Relaxed crystal structures

SrAlSiN3 (P21), relaxed in r2SCAN+rVV10:
{"group": "P2_1", "cell": {"a": 5.682, "b": 5.152, "c": 5.713, "beta": 119.34}, "sites": [["Sr", "2a", 0.1829, 0, 0.1882], ["Al", "2a", 0.4736, 0.9824, 0.8266], ["Si", "2a", 0.1707, 0.4878, 0.5277], ["N", "2a", 0.1387, 0.1576, 0.604], ["N", "2a", 0.2832, 0.5006, 0.2995], ["N", "2a", 0.3819, 0.6338, 0.8355]]}
